Relaxed structures: Na(110) on Sr-ended SrHfO3(010) (orthorhombic perovskite structure)

The metal film is strained to fit the substrate, and the learned potential PET-MAD placed it. DFT then relaxed the substrate's upper half and the film's two nearest planes, with the rest of the film rigid.

The strained film alone (32 Na atoms), relaxed in r2SCAN+rVV10:
32
Lattice="0 5.781 0 -17.2612 0 0 0 0 29.0268" pbc="T T F"
Na -12.586 0.079 14.369
Na -1.846 2.969 14.359
Na -8.269 0.082 14.635
Na -6.163 2.973 14.632
Na -4.02 0.082 14.731
Na -10.409 2.972 14.728
Na -16.948 0.082 14.782
Na -14.738 2.972 14.78
Na -10.504 0.088 17.497
Na -3.925 2.978 17.493
Na -14.716 0.089 17.578
Na -6.141 0.089 17.612
Na -16.976 2.978 17.576
Na -8.292 2.98 17.609
Na -1.84 0.087 17.654
Na -12.591 2.979 17.653
Na -16.927 0.118 20.555
Na -12.612 0.118 20.555
Na -8.297 0.118 20.555
Na -3.982 0.118 20.555
Na -14.77 3.008 20.555
Na -10.454 3.008 20.555
Na -6.139 3.008 20.555
Na -1.824 3.008 20.555
Na -14.77 0.118 23.531
Na -10.454 0.118 23.531
Na -6.139 0.118 23.531
Na -1.824 0.118 23.531
Na -16.927 3.008 23.531
Na -12.612 3.008 23.531
Na -8.297 3.008 23.531
Na -3.982 3.008 23.531

The substrate's slab alone (12 Hf, 36 O and 12 Sr atoms), relaxed in r2SCAN+rVV10:
60
Lattice="0 5.781 0 -17.2612 0 0 0 0 29.0268" pbc="T T F"
O -15.712 1.549 5.503
O -9.958 1.549 5.503
O -4.205 1.549 5.503
O -15.933 4.439 5.5
O -10.18 4.439 5.5
O -4.426 4.439 5.5
Hf -17.205 2.867 5.801
Hf -11.451 2.867 5.801
Hf -5.697 2.867 5.801
Hf -14.441 5.758 5.801
Hf -8.687 5.758 5.801
Hf -2.933 5.758 5.801
O -12.869 1.367 6.042
O -7.115 1.367 6.042
O -1.362 1.367 6.042
O -13.023 4.258 6.043
O -7.269 4.258 6.043
O -1.515 4.258 6.043
O -14.79 0.087 7.725
O -9.036 0.087 7.725
O -3.282 0.087 7.725
Sr -14.352 2.738 7.725
Sr -8.598 2.738 7.725
Sr -2.845 2.738 7.725
O -16.856 2.977 7.725
O -11.102 2.977 7.725
O -5.348 2.977 7.725
Sr -11.54 5.629 7.725
Sr -5.786 5.629 7.725
Sr -0.032 5.629 7.725
O -12.693 1.202 9.552
O -6.939 1.202 9.552
O -1.186 1.202 9.552
O -13.196 4.093 9.552
O -7.442 4.093 9.552
O -1.688 4.093 9.552
Hf -14.4 0.028 9.819
Hf -8.646 0.028 9.819
Hf -2.892 0.028 9.819
Hf -17.243 2.92 9.819
Hf -11.49 2.92 9.819
Hf -5.736 2.92 9.819
O -15.548 1.732 10.037
O -9.794 1.732 10.037
O -4.04 1.732 10.037
O -16.094 4.622 10.038
O -10.34 4.622 10.038
O -4.587 4.622 10.038
Sr -11.624 0.222 11.658
Sr -5.871 0.222 11.658
Sr -0.117 0.222 11.658
Sr -14.265 3.112 11.657
Sr -8.511 3.112 11.657
Sr -2.758 3.112 11.657
O -11.844 2.755 11.811
O -6.09 2.755 11.811
O -0.337 2.755 11.811
O -14.042 5.645 11.81
O -8.288 5.645 11.81
O -2.534 5.645 11.81

The strained film alone (32 Na atoms), relaxed in r2SCAN+rVV10:
32
Lattice="0 5.781 0 -17.2612 0 0 0 0 29.0268" pbc="T T F"
Na -17.246 0.165 14.126
Na -12.931 0.165 14.126
Na -8.615 0.165 14.126
Na -4.3 0.165 14.126
Na -15.088 3.056 14.126
Na -10.773 3.056 14.126
Na -6.458 3.056 14.126
Na -2.142 3.056 14.126
Na -15.095 0.162 17.019
Na -10.779 0.162 17.019
Na -6.464 0.162 17.019
Na -2.149 0.162 17.019
Na -17.252 3.053 17.019
Na -12.937 3.053 17.019
Na -8.622 3.053 17.019
Na -4.306 3.053 17.019
Na -17.249 0.164 19.987
Na -12.934 0.164 19.987
Na -8.618 0.164 19.987
Na -4.303 0.164 19.987
Na -15.091 3.054 19.987
Na -10.776 3.054 19.987
Na -6.461 3.054 19.987
Na -2.145 3.054 19.987
Na -15.091 0.164 22.964
Na -10.776 0.164 22.964
Na -6.461 0.164 22.964
Na -2.145 0.164 22.964
Na -17.249 3.054 22.964
Na -12.934 3.054 22.964
Na -8.618 3.054 22.964
Na -4.303 3.054 22.964
